Relaxed surfaces of GaAlSn4Na2 (P21)

Miller indices refer to the conventional cell with roughly a = 11.1 Å, b = 6.2 Å, c = 6.3 Å, beta = 90.1°. A slab's termination, or an adsorbate's site, needn't be the most stable one. Unless it was free, the lattice is the bulk crystal's, which may come from another functional.

A (101) slab (4 Al, 4 Ga, 8 Na and 16 Sn atoms), relaxed in r2SCAN with the first 12 atoms held:
32
Lattice="6.1712 0 0 0 12.759 0 0 0 24.6416" pbc="T T F"
Al 3.183 2.13 10.925
Sn 1.118 3.906 11.084
Ga 3.022 8.599 11.093
Sn 1.035 10.429 11.13
Na 5.026 6.158 11.247
Na 4.173 11.689 11.713
Na 1.087 0.815 12.929
Na 1.941 6.346 13.394
Sn 4.12 2.075 13.512
Ga 6.108 3.905 13.549
Sn 4.203 8.598 13.558
Al 0.098 10.374 13.716
Na 1.19 10.325 7.556
Sn 4.016 5.338 7.675
Sn 4.035 11.594 7.704
Na 1.891 3.044 7.936
Al 5.927 7.073 8.491
Ga 5.775 0.66 8.584
Sn 5.112 3.158 9.304
Sn 5.018 9.445 9.429
Sn 2.038 12.742 9.622
Sn 2.091 6.368 9.734
Sn 5.176 6.137 14.908
Sn 5.123 12.522 15.019
Sn 1.933 3.059 15.213
Sn 2.027 9.346 15.337
Ga 2.689 11.845 16.057
Al 2.842 5.431 16.151
Na 4.976 9.461 16.706
Sn 0.949 0.91 16.938
Sn 0.93 7.166 16.967
Na 4.275 2.179 17.086

A (10-1) slab (4 Al, 4 Ga, 8 Na and 16 Sn atoms), relaxed in r2SCAN with the first 12 atoms held:
32
Lattice="6.1712 0 0 0 12.8126 0 0 0 24.5593" pbc="T T F"
Ga 6.108 7.397 10.881
Al 0.098 0.891 11.044
Sn 1.97 5.604 11.047
Sn 2.072 11.854 11.118
Na 4.173 3.285 11.159
Na 5.026 10.523 11.654
Na 1.941 8.769 12.906
Na 1.087 3.195 13.4
Sn 5.158 7.439 13.442
Sn 5.055 0.876 13.512
Al 3.183 5.589 13.516
Ga 3.022 11.896 13.678
Sn 5.289 10.672 7.631
Sn 5.247 4.144 7.669
Na 1.259 0.068 7.982
Na 1.158 6.52 7.957
Ga 3.385 2.406 8.478
Al 3.541 8.877 8.594
Sn 4.177 6.342 9.286
Sn 4.225 12.807 9.362
Sn 1.085 9.548 9.585
Sn 1.035 3.152 9.699
Sn 4.12 3.328 14.86
Sn 4.17 9.744 14.974
Sn 1.14 6.485 15.197
Sn 1.092 0.138 15.274
Al 0.455 10.416 15.965
Ga 0.299 4.074 16.081
Na 4.344 6.412 16.578
Na 4.244 12.772 16.602
Sn 2.161 2.336 16.891
Sn 2.204 8.62 16.928

A (100) slab (2 Al, 2 Ga, 4 Na and 8 Sn atoms), relaxed in r2SCAN:
16
Lattice="6.1712 0 0 0 6.3425 0 0 0 25.0267" pbc="T T F"
Na 2.152 0.899 7.686
Sn 1.15 4.2 8.146
Sn 5.403 2.25 8.817
Ga 6.045 6.129 9.609
Al 3.066 3.126 9.835
Sn 1.881 0.954 11.086
Sn 4.019 5.306 11.206
Na 0.921 4.126 11.896
Na 4.007 2.27 13.131
Sn 0.933 1.09 13.821
Sn 4.967 5.443 13.94
Al 6.152 3.27 15.192
Ga 2.959 0.267 15.418
Sn 2.317 4.147 16.209
Sn 4.235 2.197 16.881
Na 5.238 5.497 17.341

A (20-1) slab (6 Al, 6 Ga, 12 Na and 24 Sn atoms), relaxed in r2SCAN:
48
Lattice="6.1712 0 0 0 16.8976 0 0 0 27.3805" pbc="T T F"
Sn 5.044 13.325 7.477
Ga 3.227 11.476 7.953
Sn 3.76 8.897 8.337
Na 1.044 15.274 8.592
Na 5.01 5.875 9.05
Sn 0.809 11.652 8.998
Sn 1.851 7.051 9.193
Al 6.161 9.065 9.512
Sn 5.098 2.544 9.656
Na 1.849 3.793 9.717
Sn 4.001 14.785 9.818
Al 3.369 0.509 9.951
Sn 0.883 0.793 11.077
Sn 1.847 13.331 11.197
Na 4.943 11.922 11.293
Ga 3.131 6.497 11.594
Ga 5.972 15.202 11.648
Na 2.018 9.678 11.759
Sn 4.074 3.996 11.993
Sn 5.138 8.314 12
Sn 1.915 2.485 13.279
Sn 1.09 6.758 13.307
Na 4.968 1.089 13.505
Al 2.979 12.592 13.617
Al 6.064 4.305 13.764
Na 1.883 15.809 13.876
Sn 4.176 10.14 14.074
Sn 5.001 14.413 14.102
Sn 2.052 8.583 15.38
Sn 0.988 12.901 15.387
Na 5.104 7.22 15.622
Ga 2.886 1.695 15.732
Ga 0.045 10.4 15.787
Na 1.857 4.975 16.087
Sn 4.932 3.566 16.183
Sn 3.968 16.104 16.304
Al 0.283 16.389 17.43
Sn 0.915 2.113 17.562
Na 4.934 13.105 17.664
Sn 2.013 14.353 17.725
Al 3.075 7.832 17.868
Sn 4.937 9.846 18.187
Na 1.925 11.023 18.331
Sn 3.895 5.245 18.382
Na 4.129 1.623 18.788
Sn 0.675 8.001 19.043
Ga 0.141 5.422 19.427
Sn 1.959 3.573 19.903

A (30-1) slab (8 Al, 8 Ga, 16 Na and 32 Sn atoms), relaxed in r2SCAN with the first 30 atoms held:
64
Lattice="6.1712 0 0 0 22.076 0 0 0 26.3346" pbc="T T F"
Na 4.173 6.153 10.623
Al 3.183 12.46 10.624
Ga 3.022 1.255 10.716
Sn 4.203 20.866 10.743
Sn 5.055 2.892 11.464
Sn 5.158 14.101 11.481
Na 5.026 17.666 11.466
Sn 1.97 8.219 11.681
Na 1.941 15.522 11.679
Sn 2.072 19.087 11.664
Ga 6.108 9.857 12.43
Sn 1.118 12.321 12.402
Sn 1.035 1.239 12.545
Na 1.087 4.959 12.522
Al 0.098 20.728 12.521
Na 4.173 0.671 13.813
Sn 4.12 4.39 13.789
Al 3.183 6.977 13.814
Sn 4.203 15.384 13.932
Ga 3.022 17.849 13.905
Sn 5.158 8.619 14.671
Na 5.026 12.184 14.656
Sn 5.055 19.486 14.654
Sn 1.97 2.737 14.87
Na 1.941 10.039 14.868
Sn 2.072 13.605 14.853
Ga 6.108 4.375 15.619
Sn 1.118 6.839 15.592
Al 0.098 15.246 15.71
Na 1.087 21.553 15.711
Sn 3.86 4.285 7.884
Ga 3.236 6.864 7.862
Na 5.1 12.166 7.993
Na 5.078 1.171 8.132
Sn 5.128 8.741 8.119
Sn 3.89 15.321 8.082
Al 3.369 17.963 8.143
Sn 5.178 19.919 8.132
Sn 1.923 2.311 8.436
Na 1.896 9.953 8.373
Sn 1.895 13.388 8.359
Na 1.947 21.086 8.405
Al 0.068 4.158 9.247
Ga 0.108 15.283 9.207
Sn 0.914 17.911 9.162
Sn 0.928 6.812 9.285
Sn 4.141 9.881 10.642
Sn 1.056 17.825 15.693
Sn 4.014 20.894 17.05
Al 3.153 1.472 17.087
Ga 3.194 12.423 17.127
Sn 4 9.795 17.173
Sn 5.009 3.319 17.899
Na 5.033 6.62 17.929
Sn 4.98 14.317 17.975
Na 4.982 17.753 17.961
Na 1.992 4.459 18.202
Sn 2.092 7.787 18.203
Al 0.283 9.742 18.192
Sn 2.043 18.964 18.215
Sn 0.804 12.384 18.252
Na 2.014 15.54 18.342
Sn 0.775 1.345 18.45
Ga 0.151 20.841 18.473

A (301) slab (8 Al, 8 Ga, 16 Na and 32 Sn atoms), relaxed in r2SCAN with the first 32 atoms held:
64
Lattice="6.1712 0 0 0 21.9828 0 0 0 26.4049" pbc="T T F"
Ga 6.108 4.061 10.638
Sn 5.158 6.622 10.613
Na 5.026 10.328 10.72
Al 0.098 15.214 10.738
Sn 5.055 17.682 10.77
Sn 4.12 2.46 11.525
Sn 4.203 13.598 11.493
Na 4.173 20.82 11.548
Na 1.087 1.077 11.654
Sn 1.118 8.299 11.709
Sn 1.035 19.437 11.677
Sn 1.97 4.215 12.432
Al 3.183 6.683 12.463
Na 1.941 11.569 12.482
Sn 2.072 15.275 12.589
Ga 3.022 17.836 12.564
Ga 6.108 9.535 13.841
Sn 5.158 12.096 13.816
Na 5.026 15.803 13.923
Al 0.098 20.688 13.941
Sn 5.055 1.174 13.973
Sn 4.12 7.935 14.728
Sn 4.203 19.072 14.696
Na 4.173 4.311 14.751
Sn 1.035 2.928 14.88
Na 1.087 6.551 14.857
Sn 1.118 13.773 14.912
Sn 1.97 9.689 15.635
Al 3.183 12.157 15.667
Na 1.941 17.043 15.685
Ga 3.022 1.327 15.767
Sn 2.072 20.75 15.792
Al 6.038 9.639 7.866
Sn 5.456 1.166 8.001
Sn 5.385 12.23 7.951
Na 4.233 4.328 8.068
Sn 4.14 7.746 8.104
Na 4.169 15.305 8.103
Ga 5.922 20.539 8.084
Sn 4.095 18.634 8.167
Sn 1.237 3.121 8.41
Na 1.253 6.485 8.399
Sn 1.195 14.165 8.439
Na 1.123 17.499 8.362
Al 3.074 1.233 9.224
Sn 2.158 20.61 9.196
Sn 2.181 9.698 9.286
Ga 3.037 12.338 9.29
Ga 6.123 15.033 17.115
Sn 5.267 17.673 17.119
Al 6.159 4.156 17.181
Sn 5.243 6.761 17.209
Sn 4.323 2.268 17.995
Na 4.209 9.872 18.043
Sn 4.281 13.206 17.966
Na 4.338 20.886 18.006
Sn 1.009 8.737 18.238
Na 1.147 1.06 18.337
Ga 2.837 6.832 18.321
Na 1.083 12.067 18.302
Sn 1.054 19.625 18.301
Sn 2.37 4.223 18.404
Sn 2.299 15.141 18.454
Al 2.952 17.732 18.539

A (201) slab (6 Al, 6 Ga, 12 Na and 24 Sn atoms), relaxed in r2SCAN with the first 18 atoms held:
48
Lattice="6.1712 0 0 0 16.8164 0 0 0 27.4501" pbc="T T F"
Al 0.098 1.827 11.597
Al 3.183 9.94 11.666
Sn 4.203 0.097 12.03
Sn 5.055 4.244 12.098
Na 1.941 14.733 12.615
Sn 1.035 5.794 13.323
Sn 2.072 1.535 13.425
Na 4.173 7.176 13.46
Ga 6.108 12.478 13.561
Ga 3.022 4.053 13.889
Na 1.087 9.355 13.99
Sn 5.158 14.996 14.025
Sn 4.12 10.737 14.127
Na 5.026 1.799 14.835
Sn 1.97 12.287 15.352
Sn 1.118 16.434 15.42
Al 0.098 6.591 15.784
Al 3.183 14.704 15.853
Sn 4.099 11.87 7.522
Al 5.984 13.721 7.963
Na 1.92 9.862 8.529
Sn 5.336 16.282 8.531
Sn 1.167 1.341 9.097
Na 4.139 2.489 9.062
Sn 2.214 13.556 9.118
Na 1.081 4.579 9.706
Ga 2.922 16.15 9.688
Sn 4.057 5.743 9.772
Sn 5.167 10.368 9.821
Ga 5.797 7.763 9.925
Na 4.723 13.561 10.996
Sn 2.054 7.465 11.122
Sn 1.183 11.751 11.215
Sn 4.268 4.78 16.235
Sn 5.14 9.066 16.328
Na 1.637 2.97 16.454
Ga 2.711 8.768 17.525
Sn 2.081 6.163 17.629
Sn 0.972 10.789 17.678
Na 4.167 11.952 17.744
Ga 6.008 0.382 17.762
Sn 5.3 2.975 18.332
Na 1.054 14.042 18.388
Sn 4.252 15.19 18.353
Sn 2.25 0.249 18.919
Na 5.006 6.669 18.921
Al 2.898 2.81 19.487
Sn 1.013 4.661 19.928
